Relaxed structures: BaAl2S2Se2

In BaAl2S2Se2, one S atom in 8 was replaced by O, P or As. All runs used one cell of 28 atoms, in which the atoms and the lattice relaxed.

BaAl2S2Se2 (Cccm), relaxed in r2SCAN+D4:
{"group": "Cccm", "cell": {"a": 6.067, "b": 11.206, "c": 11.183}, "sites": [["Al", "8l", 0.0075, 0.2589, 0], ["Ba", "4a", 0, 0, 0.25], ["S", "8l", 0.2349, 0.0969, 0], ["Se", "8k", 0.25, 0.25, 0.338]]}

O substituting for S in BaAl2S2Se2 (Cccm), 1 in 8, relaxed in HSE06:
28
Lattice="-6.0213 0.0307 0 -3.0391 5.6523 0 0 0 -22.3358" pbc="T T T"
Se -1.591 2.684 -20.571
Ba -8.931 5.671 -19.663
Se -4.528 2.878 -18.638
S -1.409 1.101 -16.833
Al -2.966 2.723 -16.828
Al -6.073 2.951 -16.815
S -7.626 4.575 -16.807
Se -4.515 2.826 -15.005
Ba -3.042 5.648 -13.994
Se -7.533 2.857 -12.991
S -4.625 1.123 -11.168
Al -3.059 2.734 -11.168
Al -5.986 2.944 -11.168
S -4.422 4.555 -11.168
Se -7.533 2.857 -9.345
Ba -3.042 5.648 -8.342
Se -4.515 2.826 -7.331
S -1.409 1.101 -5.503
Al -2.966 2.723 -5.508
Al -6.073 2.951 -5.521
S -7.626 4.575 -5.529
Se -4.528 2.878 -3.698
Ba -8.931 5.671 -2.672
Se -1.591 2.684 -1.765
O -4.711 1.623 0
Al -3.253 2.618 0
Al -5.973 2.864 0
S -4.468 4.581 0

O substituting for S in BaAl2S2Se2 (Cccm), 1 in 8, relaxed in PBEsol:
28
Lattice="-6.002 0.0376 0 -3.0364 5.5693 0 0 0 -21.753" pbc="T T T"
Se -1.616 2.611 -19.979
Ba -5.805 0.044 -19.195
Se -4.521 2.888 -18.224
S -1.4 1.053 -16.427
Al -2.956 2.687 -16.413
Al -6.054 2.928 -16.386
S -7.602 4.564 -16.376
Se -4.494 2.78 -14.573
Ba -3.047 5.567 -13.639
Se -7.511 2.826 -12.711
S -4.613 1.072 -10.877
Al -3.05 2.693 -10.877
Al -5.971 2.908 -10.877
S -4.41 4.53 -10.877
Se -7.511 2.826 -9.042
Ba -3.047 5.567 -8.114
Se -4.494 2.78 -7.18
Al -6.054 2.928 -5.367
S -7.602 4.564 -5.377
S -1.4 1.053 -5.326
Al -2.956 2.687 -5.34
Se -4.521 2.888 -3.529
Ba -5.805 0.044 -2.558
Se -1.616 2.611 -1.774
O -4.739 1.529 0
Al -3.271 2.544 0
Al -5.992 2.809 0
S -4.479 4.519 0

O substituting for S in BaAl2S2Se2 (Cccm), 1 in 8, relaxed in r2SCAN:
28
Lattice="-6.0195 0.0366 0 -3.0438 5.6391 0 0 0 -22.3521" pbc="T T T"
Se -1.606 2.647 -20.586
Ba -8.887 5.668 -19.7
Se -4.531 2.9 -18.657
S -1.417 1.099 -16.86
Al -2.967 2.729 -16.848
Al -6.075 2.953 -16.832
S -7.619 4.586 -16.822
Se -4.515 2.823 -15.023
Ba -0.009 0.001 -14.008
Se -7.535 2.862 -13.001
S -4.62 1.12 -11.176
Al -3.062 2.739 -11.176
Al -5.989 2.94 -11.176
S -4.432 4.559 -11.176
Se -7.535 2.862 -9.351
Ba -0.009 0.001 -8.344
Se -4.515 2.823 -7.329
S -1.417 1.099 -5.492
Al -2.967 2.729 -5.504
Al -6.075 2.953 -5.52
S -7.619 4.586 -5.531
Se -4.531 2.9 -3.695
Ba -8.887 5.668 -2.652
Se -1.606 2.647 -1.766
O -4.727 1.587 0
Al -3.266 2.59 0
Al -5.99 2.838 0
S -4.484 4.554 0

O substituting for S in BaAl2S2Se2 (Cccm), 1 in 8, relaxed in r2SCAN+D4:
28
Lattice="-6.0012 0.0389 0 -3.0369 5.6016 0 0 0 -22.1793" pbc="T T T"
Se -1.611 2.608 -20.415
Ba -8.827 5.633 -19.563
Se -4.522 2.9 -18.53
S -1.415 1.083 -16.741
Al -2.958 2.715 -16.725
Al -6.057 2.94 -16.704
S -7.593 4.575 -16.692
Se -4.5 2.804 -14.899
Ba -0.014 0.005 -13.903
Se -7.513 2.851 -12.913
S -4.604 1.107 -11.09
Al -3.054 2.727 -11.09
Al -5.973 2.926 -11.09
S -4.424 4.546 -11.09
Se -7.513 2.851 -9.266
Ba -0.014 0.005 -8.276
Se -4.5 2.804 -7.28
Al -2.958 2.715 -5.454
Al -6.057 2.94 -5.475
S -7.593 4.575 -5.488
S -1.415 1.083 -5.439
Se -4.522 2.9 -3.65
Ba -8.827 5.633 -2.616
Se -1.611 2.608 -1.764
O -4.726 1.549 0
Al -3.266 2.556 0
Al -5.984 2.808 0
S -4.482 4.519 0

P substituting for S in BaAl2S2Se2 (Cccm), 1 in 8, spin-polarized, relaxed in HSE06:
28
Lattice="-6.1057 -0.0331 0 -3.0222 5.666 0 0 0 -22.3951" pbc="T T T"
Se -7.554 2.926 -20.569
Ba -3.158 5.662 -19.59
Se -4.565 2.754 -18.618
S -1.418 1.096 -16.781
Al -3.002 2.698 -16.799
Al -6.147 2.882 -16.81
S -7.735 4.481 -16.81
Se -4.579 2.804 -14.996
Ba -3.016 5.64 -13.999
Se -1.516 2.804 -13.005
S -4.668 1.078 -11.198
Al -3.09 2.69 -11.198
Al -6.047 2.891 -11.198
S -4.468 4.502 -11.198
Se -1.516 2.804 -9.39
Ba -3.016 5.64 -8.397
Se -4.579 2.804 -7.399
S -1.418 1.096 -5.614
Al -3.002 2.698 -5.596
Al -6.147 2.882 -5.585
S -7.735 4.481 -5.585
Se -4.565 2.754 -3.777
Ba -3.158 5.662 -2.805
Se -7.554 2.926 -1.826
P -4.558 1.102 0
Al -3.004 2.847 0
Al -5.983 3.003 0
S -4.425 4.648 0

P substituting for S in BaAl2S2Se2 (Cccm), 1 in 8, spin-polarized, relaxed in PBEsol:
28
Lattice="-6.087 -0.0304 0 -3.0151 5.5849 0 0 0 -21.7924" pbc="T T T"
Se -7.549 2.874 -19.962
Ba -0.125 0.004 -19.088
Se -4.548 2.715 -18.194
Al -2.99 2.66 -16.364
Al -6.127 2.849 -16.376
S -7.71 4.461 -16.376
S -1.412 1.046 -16.335
Se -4.563 2.772 -14.551
Ba -9.089 5.533 -13.628
Se -1.508 2.767 -12.715
S -4.652 1.032 -10.896
Al -3.075 2.652 -10.896
Al -6.027 2.861 -10.896
S -4.449 4.481 -10.896
Se -1.508 2.767 -9.078
Ba -9.089 5.533 -8.164
Se -4.563 2.772 -7.242
S -1.412 1.046 -5.457
Al -2.99 2.66 -5.428
Al -6.127 2.849 -5.416
S -7.71 4.461 -5.416
Se -4.548 2.715 -3.599
Ba -0.125 0.004 -2.705
Se -7.549 2.874 -1.83
P -4.555 1.034 0
Al -3.024 2.79 0
Al -5.972 2.939 0
S -4.437 4.612 0

P substituting for S in BaAl2S2Se2 (Cccm), 1 in 8, spin-polarized, relaxed in r2SCAN:
28
Lattice="-6.1048 -0.0296 0 -3.0249 5.6576 0 0 0 -22.4183" pbc="T T T"
Se -7.562 2.919 -20.592
Ba -3.162 5.656 -19.615
Se -4.564 2.751 -18.636
S -1.425 1.09 -16.796
Al -3.001 2.701 -16.817
Al -6.146 2.878 -16.827
S -7.726 4.487 -16.831
Se -4.577 2.805 -15.012
Ba -3.015 5.635 -14.013
Se -1.515 2.803 -13.018
S -4.66 1.075 -11.209
Al -3.088 2.694 -11.209
Al -6.045 2.888 -11.209
S -4.473 4.506 -11.209
Se -1.515 2.803 -9.4
Ba -3.015 5.635 -8.405
Se -4.577 2.805 -7.406
S -1.425 1.09 -5.622
Al -3.001 2.701 -5.602
Al -6.146 2.878 -5.591
S -7.726 4.487 -5.588
Se -4.564 2.751 -3.783
Ba -3.162 5.656 -2.804
Se -7.562 2.919 -1.826
P -4.56 1.089 0
Al -3.016 2.839 0
Al -5.988 2.986 0
S -4.441 4.64 0

P substituting for S in BaAl2S2Se2 (Cccm), 1 in 8, spin-polarized, relaxed in r2SCAN+D4:
28
Lattice="-6.087 -0.0272 0 -3.0181 5.6183 0 0 0 -22.2658" pbc="T T T"
Se -7.543 2.901 -20.441
Ba -0.137 0 -19.482
Se -4.551 2.731 -18.522
S -1.425 1.071 -16.68
Al -2.993 2.684 -16.704
Al -6.129 2.861 -16.714
S -7.701 4.471 -16.72
Se -4.565 2.788 -14.9
Ba -3.005 5.595 -13.918
Se -1.511 2.781 -12.941
S -4.644 1.055 -11.133
Al -3.079 2.675 -11.133
Al -6.028 2.868 -11.133
S -4.462 4.487 -11.133
Se -1.511 2.781 -9.325
Ba -3.005 5.595 -8.348
Se -4.565 2.788 -7.365
S -1.425 1.071 -5.586
Al -2.993 2.684 -5.562
Al -6.129 2.861 -5.551
S -7.701 4.471 -5.546
Se -4.551 2.731 -3.744
Ba -0.137 0 -2.783
Se -7.543 2.901 -1.825
P -4.545 1.069 0
Al -3.011 2.822 0
Al -5.973 2.965 0
S -4.436 4.621 0

As substituting for S in BaAl2S2Se2 (Cccm), 1 in 8, spin-polarized, relaxed in HSE06:
28
Lattice="-6.1153 -0.0402 0 -3.0203 5.6663 0 0 0 -22.4367" pbc="T T T"
Se -7.537 2.955 -20.6
Ba -3.198 5.662 -19.6
Se -4.573 2.738 -18.633
S -1.423 1.097 -16.791
Al -3.011 2.696 -16.813
Al -6.158 2.876 -16.828
S -7.752 4.471 -16.832
Se -4.59 2.804 -15.012
Ba -3.016 5.64 -14.017
Se -1.519 2.803 -13.024
S -4.676 1.075 -11.218
Al -3.096 2.686 -11.218
Al -6.057 2.887 -11.218
S -4.476 4.498 -11.218
Se -1.519 2.803 -9.413
Ba -3.016 5.64 -8.42
Se -4.59 2.804 -7.424
S -1.423 1.097 -5.646
Al -3.011 2.696 -5.623
Al -6.158 2.876 -5.609
S -7.752 4.471 -5.605
Se -4.573 2.738 -3.804
Ba -3.198 5.662 -2.836
Se -7.537 2.955 -1.837
As -4.507 1.01 0
Al -2.962 2.879 0
Al -5.973 3.006 0
S -4.412 4.65 0

As substituting for S in BaAl2S2Se2 (Cccm), 1 in 8, spin-polarized, relaxed in PBEsol:
28
Lattice="-6.0947 -0.0372 0 -3.0125 5.5798 0 0 0 -21.8569" pbc="T T T"
Se -7.525 2.906 -20.014
Ba -0.176 0.002 -19.112
Se -4.553 2.69 -18.225
S -1.418 1.045 -16.358
Al -2.999 2.656 -16.392
Al -6.137 2.841 -16.41
S -7.725 4.449 -16.415
Se -4.575 2.772 -14.582
Ba -9.094 5.522 -13.659
Se -1.511 2.763 -12.746
S -4.659 1.026 -10.928
Al -3.081 2.647 -10.928
Al -6.035 2.854 -10.928
S -4.456 4.475 -10.928
Se -1.511 2.763 -9.111
Ba -9.094 5.522 -8.198
Se -4.575 2.772 -7.275
S -1.418 1.045 -5.499
Al -2.999 2.656 -5.465
Al -6.137 2.841 -5.447
S -7.725 4.449 -5.442
Se -4.553 2.69 -3.632
Ba -0.176 0.002 -2.744
Se -7.525 2.906 -1.843
As -4.491 0.935 0
Al -2.975 2.821 0
Al -5.956 2.935 0
S -4.421 4.61 0

As substituting for S in BaAl2S2Se2 (Cccm), 1 in 8, spin-polarized, relaxed in r2SCAN:
28
Lattice="-6.1141 -0.0357 0 -3.0239 5.659 0 0 0 -22.4592" pbc="T T T"
Se -7.547 2.949 -20.623
Ba -0.179 -0.001 -19.625
Se -4.571 2.735 -18.652
S -7.742 4.479 -16.853
S -1.43 1.091 -16.806
Al -3.009 2.699 -16.831
Al -6.157 2.873 -16.845
Se -4.588 2.806 -15.029
Ba -3.014 5.635 -14.031
Se -1.518 2.802 -13.037
S -4.668 1.072 -11.23
Al -3.094 2.691 -11.23
Al -6.055 2.885 -11.23
S -4.48 4.503 -11.23
Se -1.518 2.802 -9.422
Ba -3.014 5.635 -8.428
Se -4.588 2.806 -7.431
S -1.43 1.091 -5.653
Al -3.009 2.699 -5.628
Al -6.157 2.873 -5.615
S -7.742 4.479 -5.606
Se -4.571 2.735 -3.808
Ba -0.179 -0.001 -2.834
Se -7.547 2.949 -1.837
As -4.512 1.002 0
Al -2.977 2.872 0
Al -5.98 2.992 0
S -4.429 4.645 0

As substituting for S in BaAl2S2Se2 (Cccm), 1 in 8, spin-polarized, relaxed in r2SCAN+D4:
28
Lattice="-6.0963 -0.033 0 -3.0174 5.6215 0 0 0 -22.2978" pbc="T T T"
Se -7.528 2.934 -20.462
Ba -0.182 0.001 -19.487
Se -4.558 2.714 -18.532
S -1.431 1.073 -16.684
Al -3.001 2.684 -16.713
Al -6.14 2.857 -16.727
S -7.717 4.465 -16.737
Se -4.576 2.792 -14.912
Ba -9.1 5.565 -13.931
Se -1.514 2.782 -12.955
S -4.651 1.054 -11.149
Al -3.085 2.674 -11.149
Al -6.038 2.867 -11.149
S -4.47 4.485 -11.149
Se -1.514 2.782 -9.343
Ba -9.1 5.565 -8.366
Se -4.576 2.792 -7.386
S -1.431 1.073 -5.614
Al -3.001 2.684 -5.585
Al -6.14 2.857 -5.57
S -7.717 4.465 -5.561
Se -4.558 2.714 -3.765
Ba -0.182 0.001 -2.811
Se -7.528 2.934 -1.836
As -4.496 0.982 0
Al -2.971 2.854 0
Al -5.966 2.969 0
S -4.425 4.623 0
